Relaxed structures from a DFT study of interstitial H in amorphous In-Zn oxide (In:Zn = 2:1)

They can include metastable forms and reference structures, such as a clean host or a free molecule. Learned potentials proposed many of the starting structures, and made any amorphous part.

A periodic cell (HIn48O96Zn24, charge +1), relaxed in r2SCAN:
169
Lattice="13.0018 0 0 0 13.0018 0 0 0 13.0018" pbc="T T T"
O 7.539 10.136 0.05
O 4.457 11.307 0.017
O 6.839 12.984 0.046
O 3.922 4.035 0.103
O 6.753 5.218 0.155
In 8.818 4.789 0.286
O 4.658 7.363 0.38
Zn 2.641 2.752 0.692
Zn 12.533 3.893 0.682
O 7.789 2.905 0.88
O 2.21 6.2 1.042
In 5.69 3.388 1.082
Zn 0.313 6.695 1.25
O 4.331 1.666 1.338
O 9.853 12.105 1.287
In 2.964 8.252 1.432
Zn 5.964 6.356 1.482
O 10.888 3.136 1.611
Zn 10.161 10.217 1.613
In 10.803 1.072 1.735
O 12.188 10.564 1.688
O 0.068 0.778 1.797
In 7.804 12.172 1.779
O 4.768 9.471 1.95
O 12.747 5.148 2.147
Zn 4.529 11.358 2.07
O 9.189 5.167 2.341
O 1.003 8.121 2.519
O 7.062 7.484 2.557
O 10.389 8.587 2.602
O 3.03 12.376 2.619
O 8.763 1.013 2.672
O 2.233 3.101 2.676
O 4.946 4.835 2.673
In 2.878 5.204 2.737
In 8.46 3.116 2.896
Zn 12.609 12.206 2.871
O 6.065 12.218 2.989
O 6.448 2.705 3.121
In 3.367 1.352 3.236
Zn 0.56 2.038 3.234
O 3.583 7.305 3.24
In 12.336 9.138 3.213
In 11.129 4.555 3.278
In 9.007 7.122 3.312
In 5.423 8.242 3.625
O 8.553 11.184 3.717
O 11.347 0.532 3.816
Zn 6.182 0.982 3.848
O 0.273 10.911 4.096
O 12.639 3.309 4.425
In 2.256 11.704 4.411
In 9.4 12.969 4.405
O 1.638 0.833 4.492
O 9.8 3.229 4.494
In 5.491 3.893 4.538
In 1.926 7.88 4.489
O 2.91 9.751 4.524
O 7.45 4.81 4.69
O 10.449 6.021 4.698
O 2.297 5.672 4.76
O 4.62 1.817 4.875
H 7.013 5.678 4.881
O 8.711 8.26 5.019
In 6.58 11.398 5.012
O 12.825 8.34 5.108
O 7.371 0.412 5.279
O 5.755 6.862 5.277
O 5.758 9.473 5.302
Zn 9.376 10.013 5.257
In 0.877 4.492 5.633
O 4.469 11.96 5.625
In 11.331 2.229 5.707
O 10.957 10.96 5.907
In 9.179 4.645 6.027
Zn 11.413 7.167 5.954
In 12.963 10.319 6.13
O 9.846 0.88 6.251
In 3.92 9.991 6.337
O 4.95 4.403 6.443
In 4.077 6.306 6.43
In 7.169 8.062 6.359
O 7.938 10.685 6.446
O 2.811 7.991 6.501
O 1.571 11.696 6.489
Zn 4.525 0.666 6.56
In 1.431 0.828 6.607
O 1.694 2.949 6.633
O 12.99 6.007 6.77
O 10.974 3.913 6.966
O 8.024 6.085 7.098
O 12.397 0.97 7.217
In 7.921 1.134 7.198
In 10.847 12.389 7.42
O 8.033 3.272 7.511
O 10.602 7.734 7.59
O 0.283 9.218 7.83
O 5.999 0.499 7.897
In 1.232 7.367 7.851
O 3.073 1.09 7.965
In 6.408 4.88 8.009
O 2.668 5.53 7.98
In 2.85 3.386 8.303
O 5.281 6.888 8.3
O 7.712 8.638 8.329
O 4.656 10.19 8.279
Zn 8.028 10.782 8.315
In 12.08 5.008 8.434
O 8.947 12.566 8.35
In 9.019 6.933 8.801
Zn 12.513 1.904 9.041
O 4.986 3.55 8.987
O 11.498 11.153 8.965
Zn 5.427 11.854 9.021
In 11.592 8.878 9.065
O 0.42 3.619 9.194
In 8.997 3.638 9.541
O 10.326 5.298 9.517
O 2.411 8.073 9.493
In 5.779 1.759 9.617
In 3.67 6.397 9.642
O 12.715 6.82 9.6
In 6.074 8.775 9.594
Zn 3.258 9.805 9.631
O 10.67 2.115 9.695
O 7.621 5.333 9.737
Zn 9.476 0.599 9.86
O 7.825 1.851 9.92
O 6.912 10.877 9.918
In 2.638 0.644 10.08
In 0.203 11.465 10.071
O 0.493 0.594 10.153
O 2.318 11.387 10.159
O 10.053 8.062 10.337
O 4.713 0.1 10.384
O 2.771 2.802 10.363
O 12.915 9.431 10.697
O 4.846 5.554 11.035
O 4.556 9.144 10.956
Zn 1.078 4.004 11.055
O 2.096 5.782 11.141
In 1.103 7.65 11.133
Zn 4.367 3.652 11.185
In 11.188 6.311 11.302
Zn 6.684 6.013 11.352
O 7.038 7.958 11.37
O 8.937 12.852 11.503
Zn 11.054 2.705 11.601
O 9.216 3.414 11.716
Zn 7.448 11.565 11.664
O 5.731 2.255 11.817
O 12.052 4.424 11.827
In 7.864 1.717 12.146
In 8.919 8.599 12.087
O 2.588 0.36 12.286
In 2.497 11.165 12.314
O 0.326 11.65 12.261
Zn 10.431 12.08 12.41
In 4.771 0.417 12.644
In 0.455 0.751 12.649
O 11.323 0.959 12.56
Zn 3.539 5.887 12.593
O 9.571 6.619 12.62
O 12.566 7.471 12.634
O 10.435 10.049 12.55
O 0.95 2.823 12.782
O 1.874 9.196 12.818
In 5.592 9.217 12.825
In 12.559 9.681 12.807

A periodic cell (HIn48O96Zn24, charge +1), relaxed in HSE06:
169
Lattice="13.0018 0 0 0 13.0018 0 0 0 13.0018" pbc="T T T"
O 4.435 11.324 0.028
O 6.832 12.977 0.048
O 3.926 4.009 0.122
O 6.741 5.207 0.153
In 8.793 4.799 0.27
O 4.655 7.366 0.372
Zn 2.624 2.75 0.714
Zn 12.51 3.877 0.685
O 7.756 2.895 0.868
In 5.681 3.381 1.118
O 2.226 6.191 1.07
Zn 0.327 6.691 1.256
O 9.825 12.081 1.285
O 4.347 1.654 1.359
In 2.97 8.243 1.436
Zn 5.973 6.364 1.465
Zn 10.163 10.186 1.579
In 10.828 1.044 1.72
O 10.877 3.101 1.653
O 12.188 10.529 1.661
O 0.093 0.765 1.786
In 7.807 12.247 1.798
O 4.76 9.468 1.939
O 12.708 5.147 2.129
Zn 4.534 11.362 2.084
O 9.196 5.158 2.319
O 1.021 8.119 2.522
O 7.068 7.469 2.566
O 10.399 8.579 2.609
O 8.784 1.02 2.662
O 2.227 3.087 2.685
O 4.933 4.816 2.69
O 3.051 12.38 2.683
In 2.879 5.193 2.752
Zn 12.606 12.167 2.828
In 8.511 3.108 2.851
O 6.082 12.245 2.989
O 6.509 2.736 3.155
In 12.349 9.121 3.197
In 3.368 1.358 3.255
Zn 0.544 2.012 3.266
In 11.131 4.55 3.286
In 9.016 7.112 3.309
O 3.602 7.317 3.253
In 5.439 8.235 3.614
O 11.349 0.475 3.748
O 8.553 11.224 3.745
Zn 6.2 1.01 3.873
O 0.261 10.892 4.08
In 2.216 11.715 4.434
In 9.428 12.995 4.394
O 1.651 0.851 4.516
O 9.784 3.25 4.504
O 12.624 3.302 4.468
In 5.532 3.919 4.54
In 1.936 7.871 4.492
O 2.85 9.768 4.587
O 7.438 4.908 4.702
O 2.221 5.68 4.701
O 10.453 6.016 4.684
O 4.637 1.842 4.866
H 6.989 5.752 4.953
O 8.758 8.26 5.006
In 6.599 11.415 5.002
O 12.829 8.333 5.09
O 5.756 9.512 5.226
Zn 9.385 10.038 5.23
O 7.397 0.405 5.288
O 5.79 6.943 5.337
In 0.886 4.494 5.645
O 4.494 11.964 5.642
In 11.3 2.308 5.782
O 10.966 10.962 5.928
In 9.155 4.687 6.011
Zn 11.427 7.16 5.951
In 12.959 10.301 6.116
O 9.869 0.889 6.233
In 7.226 8.155 6.346
In 3.964 9.994 6.309
O 4.98 4.455 6.426
O 7.891 10.582 6.444
In 4.152 6.36 6.507
O 2.828 7.964 6.497
O 1.49 11.74 6.479
Zn 4.534 0.67 6.561
In 1.41 0.855 6.617
O 1.696 2.968 6.662
O 0.007 5.994 6.792
O 10.927 3.977 6.991
O 8.027 6.095 7.117
O 12.384 1.016 7.226
In 7.934 1.146 7.184
In 10.883 12.406 7.409
O 8.039 3.262 7.507
O 10.621 7.703 7.603
In 1.254 7.359 7.842
O 0.279 9.184 7.801
O 6.022 0.502 7.891
O 3.065 1.087 7.951
In 6.43 4.872 8.012
O 2.697 5.522 7.989
In 2.906 3.382 8.283
O 7.717 8.621 8.342
O 4.649 10.176 8.256
Zn 8.049 10.784 8.308
O 8.971 12.571 8.309
O 5.275 6.876 8.366
In 12.062 5.04 8.452
In 9.024 6.927 8.803
O 5.009 3.518 8.944
O 11.534 11.158 8.94
Zn 5.422 11.844 9.011
Zn 12.504 1.914 9.071
In 11.609 8.861 9.057
O 0.36 3.641 9.221
In 8.998 3.635 9.547
O 10.316 5.301 9.543
O 2.407 8.053 9.499
In 5.78 1.742 9.607
O 12.71 6.824 9.617
In 6.082 8.771 9.592
Zn 3.26 9.791 9.613
O 10.646 2.108 9.703
O 7.62 5.299 9.731
In 3.65 6.375 9.668
Zn 9.439 0.595 9.849
O 7.814 1.859 9.927
O 6.915 10.881 9.893
O 0.504 0.585 10.145
In 2.637 0.647 10.072
In 0.212 11.465 10.069
O 2.317 11.375 10.155
O 2.771 2.803 10.326
O 10.06 8.062 10.326
O 4.699 0.099 10.363
O 12.918 9.433 10.685
O 4.576 9.176 10.947
O 4.821 5.511 11.037
Zn 1.058 4.009 11.052
In 1.093 7.651 11.13
Zn 4.35 3.618 11.204
O 2.084 5.793 11.165
Zn 6.658 5.988 11.33
In 11.183 6.312 11.315
O 7.037 7.917 11.322
O 8.919 12.858 11.501
Zn 11.027 2.698 11.605
O 9.192 3.406 11.729
Zn 7.44 11.555 11.661
O 5.711 2.221 11.797
O 12.019 4.424 11.848
In 8.899 8.581 12.048
In 7.835 1.718 12.138
O 2.588 0.358 12.272
In 2.498 11.157 12.296
O 0.338 11.645 12.25
Zn 10.399 12.068 12.41
O 10.426 10.032 12.531
In 4.761 0.416 12.648
In 0.462 0.741 12.648
O 11.331 0.944 12.569
Zn 3.537 5.863 12.61
O 9.557 6.617 12.605
O 12.571 7.475 12.633
O 0.94 2.812 12.774
O 1.886 9.194 12.817
In 5.571 9.216 12.815
In 12.554 9.678 12.781
O 7.52 10.074 12.979

A periodic cell (HIn48O96Zn24, charge -1), relaxed in r2SCAN:
169
Lattice="13.0018 0 0 0 13.0018 0 0 0 13.0018" pbc="T T T"
O 6.862 5.258 0.04
O 4.397 11.312 0.05
O 3.934 3.977 0.051
O 6.814 12.911 0.066
In 8.876 4.737 0.281
O 4.636 7.435 0.323
Zn 2.64 2.731 0.684
Zn 12.588 3.882 0.701
O 7.75 2.894 0.952
In 5.684 3.437 1.122
O 2.278 6.121 1.165
Zn 6.105 6.501 1.291
Zn 0.376 6.654 1.305
O 9.757 12.148 1.328
O 4.343 1.659 1.364
In 2.943 8.204 1.483
O 10.959 3.114 1.57
Zn 10.046 10.248 1.728
O 12.101 10.555 1.721
O 0.018 0.737 1.809
In 10.765 1.084 1.793
In 7.745 12.426 1.91
O 4.722 9.516 1.989
Zn 4.509 11.411 2.149
O 12.753 5.125 2.166
O 9.291 5.162 2.281
O 5.158 5.135 2.356
O 7.111 7.589 2.509
O 0.977 8.134 2.532
O 2.164 3.043 2.603
O 2.972 12.38 2.648
O 10.319 8.592 2.686
O 8.745 1.128 2.772
In 3.041 5.147 2.881
Zn 12.593 12.178 2.916
In 8.333 3.244 3.058
O 5.995 12.334 3.068
Zn 0.536 2.016 3.219
O 6.277 2.863 3.24
In 12.278 9.109 3.235
In 3.336 1.385 3.281
In 11.146 4.504 3.276
O 3.576 7.32 3.293
In 8.966 7.006 3.381
In 5.438 8.241 3.584
O 8.521 11.2 3.656
O 11.31 0.459 3.834
Zn 6.066 1.185 4.078
O 0.288 10.862 4.1
H 3.881 4.128 4.264
In 5.733 4.607 4.426
O 1.54 0.798 4.496
O 9.895 3.169 4.491
O 12.655 3.271 4.46
O 7.773 4.883 4.474
In 1.889 7.892 4.521
In 2.262 11.693 4.465
In 9.361 12.957 4.464
O 2.902 9.732 4.571
O 10.517 5.99 4.713
O 2.158 5.788 4.83
O 4.42 1.547 5.013
In 6.534 11.421 5.01
O 8.701 8.216 5.054
O 12.793 8.328 5.135
O 5.606 6.765 5.178
O 7.358 0.466 5.289
O 5.85 9.395 5.319
Zn 9.31 9.987 5.25
In 0.843 4.492 5.657
O 4.481 11.811 5.719
In 11.337 2.211 5.754
O 10.95 10.891 5.925
In 9.193 4.624 6.011
Zn 11.395 7.151 6
In 12.963 10.297 6.14
O 9.86 0.847 6.29
In 7.134 7.782 6.296
In 3.985 9.851 6.357
O 8.063 11.017 6.361
O 5.085 4.423 6.459
In 4.01 6.219 6.49
O 1.521 11.709 6.514
In 1.412 0.839 6.6
O 2.823 7.965 6.563
Zn 4.457 0.539 6.651
O 1.674 2.957 6.673
O 12.978 5.99 6.838
O 10.953 3.886 7.029
In 7.922 1.052 7.23
O 8.037 6.018 7.173
O 12.39 0.955 7.258
In 10.847 12.341 7.422
O 8.063 3.176 7.486
O 10.592 7.648 7.659
O 0.305 9.191 7.843
O 5.986 0.425 7.934
In 1.242 7.334 7.905
O 3.007 1.04 8.027
In 6.427 4.721 8.001
O 2.678 5.507 8.075
O 7.734 8.713 8.101
Zn 8.04 10.759 8.223
O 5.29 6.921 8.277
O 4.655 10.149 8.313
In 2.805 3.348 8.363
O 8.989 12.537 8.412
In 12.035 5.021 8.478
In 8.924 6.968 8.931
O 4.933 3.453 9.019
O 11.525 11.116 8.964
Zn 5.436 11.808 9.046
Zn 12.529 1.887 9.068
In 11.619 8.849 9.057
O 0.398 3.62 9.22
In 9.051 3.55 9.509
O 2.412 8.083 9.544
In 6.133 8.75 9.461
In 5.792 1.692 9.644
O 10.287 5.3 9.579
O 12.759 6.798 9.643
O 10.693 2.074 9.738
O 7.579 5.046 9.698
In 3.717 6.451 9.69
Zn 3.301 9.797 9.705
Zn 9.499 0.557 9.919
O 7.838 1.784 9.932
O 6.948 10.845 9.861
In 2.621 0.61 10.127
In 0.196 11.434 10.109
O 0.473 0.559 10.201
O 2.311 11.346 10.24
O 4.695 0.048 10.424
O 2.729 2.768 10.41
O 10.184 8.066 10.372
O 7.468 7.634 10.69
O 12.904 9.415 10.75
O 4.668 9.039 10.907
Zn 1.079 4.011 11.076
O 4.86 5.539 11.05
Zn 4.375 3.629 11.153
O 2.113 5.792 11.207
Zn 6.739 5.896 11.232
In 1.123 7.66 11.193
In 11.226 6.306 11.327
O 8.909 12.821 11.547
Zn 7.468 11.502 11.642
Zn 11.068 2.685 11.652
O 9.221 3.337 11.742
O 5.742 2.209 11.811
O 12.063 4.413 11.843
In 8.908 8.516 12.017
In 7.845 1.702 12.182
O 2.555 0.349 12.336
O 0.272 11.625 12.313
In 2.408 11.179 12.409
Zn 10.394 12.061 12.482
O 11.286 0.922 12.583
O 9.605 6.597 12.625
O 10.345 10.039 12.626
In 4.754 0.425 12.677
In 0.408 0.74 12.68
Zn 3.558 5.849 12.655
O 12.594 7.456 12.698
O 0.942 2.795 12.766
In 12.455 9.65 12.846
O 7.425 9.875 12.758
O 1.903 9.174 12.851
In 5.404 9.349 12.854

A periodic cell (HIn48O96Zn24, charge -1), relaxed in HSE06:
169
Lattice="13.0018 0 0 0 13.0018 0 0 0 13.0018" pbc="T T T"
O 6.872 5.284 0.038
O 3.93 3.951 0.064
O 4.382 11.308 0.066
O 6.799 12.904 0.078
In 8.857 4.747 0.295
O 4.644 7.441 0.333
Zn 2.619 2.727 0.706
Zn 12.557 3.874 0.666
O 7.69 2.906 0.962
In 5.643 3.416 1.167
O 2.281 6.15 1.162
Zn 6.09 6.478 1.308
Zn 0.382 6.686 1.334
O 9.724 12.146 1.329
O 4.326 1.629 1.374
In 2.958 8.204 1.492
O 10.936 3.098 1.561
Zn 10.056 10.243 1.683
O 12.102 10.55 1.68
O 0.041 0.749 1.8
In 10.761 1.083 1.778
In 7.732 12.453 1.921
O 4.726 9.508 2.003
O 12.644 5.154 2.072
Zn 4.505 11.404 2.168
O 9.262 5.157 2.294
O 5.106 5.115 2.375
O 7.111 7.549 2.541
O 0.998 8.2 2.498
O 2.196 3.039 2.633
O 10.343 8.599 2.657
O 2.973 12.36 2.705
O 8.724 1.154 2.754
In 2.987 5.165 2.881
Zn 12.579 12.171 2.869
In 8.301 3.256 3.073
O 5.997 12.341 3.073
Zn 0.535 2.014 3.236
In 12.294 9.131 3.21
In 3.328 1.358 3.293
O 6.243 2.881 3.264
In 11.137 4.49 3.261
In 9.007 7.039 3.349
O 3.587 7.341 3.33
In 5.452 8.226 3.594
O 8.506 11.238 3.673
O 11.281 0.419 3.759
Zn 6.06 1.195 4.097
O 0.256 10.876 4.088
In 5.701 4.634 4.444
O 1.686 5.802 4.422
In 9.356 12.996 4.433
O 1.543 0.812 4.513
O 9.885 3.177 4.485
O 12.626 3.247 4.475
H 3.805 4.397 4.456
O 7.74 4.83 4.508
In 1.867 7.872 4.509
In 2.204 11.7 4.49
O 10.51 5.988 4.694
O 2.802 9.743 4.681
O 4.408 1.553 5.014
O 8.755 8.24 5.03
In 6.542 11.433 5.006
O 12.772 8.349 5.105
O 5.674 6.795 5.229
Zn 9.315 10.037 5.241
O 7.369 0.478 5.287
O 5.861 9.406 5.289
In 0.845 4.484 5.64
O 4.506 11.803 5.734
In 11.303 2.265 5.797
In 9.203 4.66 5.986
Zn 11.433 7.138 5.983
O 10.965 10.89 5.951
In 12.961 10.28 6.133
O 9.88 0.836 6.262
In 7.224 7.806 6.28
In 4.018 9.841 6.338
O 8.04 11.015 6.366
O 5.146 4.456 6.508
O 2.849 7.856 6.513
O 1.443 11.757 6.512
In 1.394 0.876 6.603
Zn 4.463 0.53 6.651
O 1.711 2.992 6.67
In 4.213 6.301 6.674
O 0.021 5.971 6.857
O 10.933 3.94 7.026
In 7.944 1.022 7.217
O 8.051 6.01 7.189
O 12.38 1.005 7.258
In 10.886 12.356 7.409
O 8.109 3.125 7.514
O 10.627 7.601 7.665
O 0.326 9.135 7.802
O 6.012 0.416 7.934
In 1.287 7.302 7.902
O 2.999 1.041 8.009
In 6.526 4.585 8.003
O 2.755 5.499 8.101
O 7.758 8.707 8.096
Zn 8.067 10.762 8.224
In 2.878 3.347 8.334
O 4.648 10.132 8.29
O 5.284 7.001 8.397
O 9.032 12.548 8.398
In 12.027 5.05 8.482
In 8.95 6.965 8.929
O 11.583 11.105 8.917
O 4.974 3.394 9.008
In 11.661 8.818 9.043
Zn 5.432 11.79 9.029
Zn 12.526 1.901 9.088
O 0.36 3.639 9.216
O 2.414 8.069 9.55
In 6.161 8.758 9.47
In 9.076 3.539 9.559
O 10.286 5.301 9.595
In 5.807 1.644 9.658
O 7.587 4.997 9.707
O 12.77 6.798 9.656
Zn 3.314 9.779 9.695
O 10.683 2.068 9.76
In 3.709 6.449 9.757
O 6.957 10.848 9.845
Zn 9.468 0.559 9.932
O 7.833 1.792 9.98
In 2.621 0.616 10.113
In 0.212 11.436 10.097
O 0.487 0.551 10.185
O 2.316 11.336 10.222
O 4.679 0.027 10.408
O 2.732 2.773 10.369
O 10.209 8.067 10.361
O 7.504 7.61 10.652
O 12.918 9.421 10.733
O 4.699 9.066 10.909
Zn 1.072 4.012 11.052
O 4.859 5.502 11.067
Zn 4.374 3.599 11.163
O 2.114 5.805 11.224
Zn 6.738 5.888 11.216
In 1.125 7.667 11.201
In 11.237 6.306 11.335
Zn 7.466 11.487 11.65
O 8.888 12.826 11.562
Zn 11.054 2.671 11.674
O 5.715 2.166 11.806
O 9.212 3.324 11.789
O 12.055 4.407 11.817
In 8.918 8.496 11.99
In 7.813 1.709 12.206
O 2.557 0.333 12.315
O 0.29 11.617 12.294
In 2.416 11.162 12.373
Zn 10.374 12.065 12.488
O 11.304 0.901 12.592
O 9.612 6.59 12.616
O 10.338 10.036 12.601
In 4.74 0.409 12.681
In 0.421 0.725 12.686
Zn 3.563 5.83 12.678
O 12.597 7.477 12.688
O 7.415 9.831 12.719
O 0.937 2.779 12.755
O 1.946 9.164 12.825
In 12.447 9.653 12.812
In 5.393 9.351 12.863

A periodic cell (HIn48O96Zn24, charge +1), relaxed in r2SCAN:
169
Lattice="13.0018 0 0 0 13.0018 0 0 0 13.0018" pbc="T T T"
O 7.536 10.101 0.015
O 6.825 0.001 0.068
O 3.914 4.058 0.105
O 6.762 5.206 0.145
In 8.836 4.764 0.312
O 4.668 7.361 0.391
Zn 2.63 2.766 0.686
Zn 12.575 3.925 0.669
O 7.806 2.918 0.928
In 5.679 3.368 1.051
O 2.222 6.216 1.054
Zn 0.32 6.707 1.249
O 4.258 1.662 1.284
O 9.827 12.144 1.31
In 2.965 8.26 1.421
O 10.93 3.187 1.526
Zn 5.979 6.33 1.484
Zn 10.134 10.242 1.595
O 12.169 10.575 1.671
O 0.064 0.797 1.793
In 10.772 1.147 1.751
In 7.801 12.292 1.831
O 4.753 9.499 1.907
Zn 4.535 11.388 2.031
O 12.767 5.166 2.158
O 9.194 5.186 2.343
O 7.067 7.495 2.542
O 1.015 8.145 2.512
O 10.381 8.606 2.572
O 3.043 12.391 2.614
O 8.746 1.092 2.717
O 2.247 3.126 2.689
O 4.979 4.852 2.675
In 2.918 5.216 2.735
Zn 12.561 12.214 2.84
O 6.283 2.564 3.027
In 8.297 3.21 3.04
O 6.062 12.179 3.016
In 3.378 1.372 3.224
Zn 0.562 2.045 3.231
In 11.122 4.54 3.247
In 12.324 9.143 3.193
In 9.02 7.12 3.293
O 3.618 7.339 3.255
In 5.445 8.316 3.548
O 11.347 0.54 3.795
O 8.558 11.236 3.772
Zn 6.127 0.922 3.934
O 0.241 10.923 4.079
In 9.409 0.038 4.426
O 12.662 3.317 4.429
In 2.213 11.714 4.37
O 1.642 0.839 4.477
O 9.877 3.203 4.452
In 5.507 3.818 4.525
In 1.929 7.905 4.476
O 2.902 9.78 4.521
O 7.465 4.55 4.601
O 10.441 6.018 4.675
O 2.337 5.697 4.765
O 4.582 1.792 4.929
H 6.428 6.102 5.008
O 8.764 8.296 4.976
In 6.603 11.366 5.042
O 12.819 8.348 5.093
Zn 9.422 10.052 5.221
O 7.376 0.393 5.324
O 5.856 6.867 5.253
O 5.739 9.417 5.299
In 0.904 4.506 5.606
In 11.339 2.286 5.742
O 4.54 11.946 5.659
Zn 11.399 7.156 5.933
O 10.962 10.998 5.921
In 9.107 4.642 5.954
In 12.959 10.328 6.117
O 9.851 0.923 6.283
In 3.906 10.014 6.338
O 4.965 4.461 6.399
In 4.035 6.294 6.431
In 7.285 8.19 6.378
O 2.827 7.996 6.484
O 7.905 10.529 6.476
O 1.581 11.703 6.462
Zn 4.513 0.647 6.601
In 1.435 0.842 6.588
O 1.713 2.961 6.615
O 12.993 6.007 6.744
O 10.908 3.953 6.981
O 8.001 6.124 7.055
O 12.409 0.997 7.216
In 7.915 1.16 7.227
In 10.861 12.426 7.431
O 8.009 3.288 7.526
O 10.598 7.727 7.578
In 1.219 7.371 7.841
O 0.277 9.225 7.813
O 5.998 0.506 7.92
O 3.052 1.085 7.973
In 6.405 4.898 7.991
O 2.648 5.539 7.985
In 2.813 3.394 8.318
O 5.257 6.894 8.255
O 4.66 10.196 8.28
Zn 8.049 10.778 8.349
O 8.94 12.555 8.34
In 12.068 5.021 8.414
O 7.743 8.629 8.395
In 9.024 6.906 8.797
O 4.966 3.561 8.954
O 11.492 11.16 8.958
Zn 5.431 11.863 9.034
Zn 12.509 1.917 9.053
In 11.585 8.878 9.052
O 0.423 3.632 9.17
In 8.999 3.635 9.53
O 10.329 5.294 9.531
O 2.4 8.082 9.474
In 5.769 1.787 9.621
In 3.67 6.416 9.637
O 12.719 6.826 9.577
In 6.068 8.778 9.594
Zn 3.251 9.81 9.62
O 10.662 2.103 9.696
O 7.62 5.335 9.715
Zn 9.456 0.592 9.865
O 7.818 1.85 9.919
O 6.902 10.884 9.934
In 2.623 0.645 10.078
O 2.307 11.387 10.145
In 0.19 11.472 10.072
O 0.478 0.6 10.152
O 10.063 8.054 10.336
O 4.705 0.123 10.384
O 2.764 2.807 10.369
O 12.904 9.434 10.685
O 4.535 9.114 10.944
Zn 1.068 4.021 11.045
O 4.85 5.56 11.019
O 2.098 5.798 11.142
In 1.097 7.661 11.122
Zn 4.35 3.669 11.187
Zn 6.697 5.996 11.349
In 11.183 6.313 11.305
O 7.028 7.94 11.355
O 8.919 12.865 11.517
Zn 11.048 2.713 11.613
O 9.207 3.412 11.711
Zn 7.447 11.566 11.693
O 5.731 2.278 11.825
O 12.069 4.431 11.804
In 8.911 8.59 12.076
In 7.861 1.736 12.166
O 2.565 0.347 12.267
In 2.485 11.163 12.302
O 0.311 11.652 12.256
Zn 10.421 12.107 12.431
O 10.417 10.074 12.541
In 4.754 0.42 12.622
O 11.311 0.966 12.569
Zn 3.546 5.906 12.588
O 9.561 6.607 12.615
O 12.564 7.477 12.632
In 0.443 0.756 12.656
O 0.956 2.83 12.765
O 1.869 9.196 12.805
In 5.596 9.201 12.797
In 12.535 9.687 12.792
O 4.455 11.311 12.986
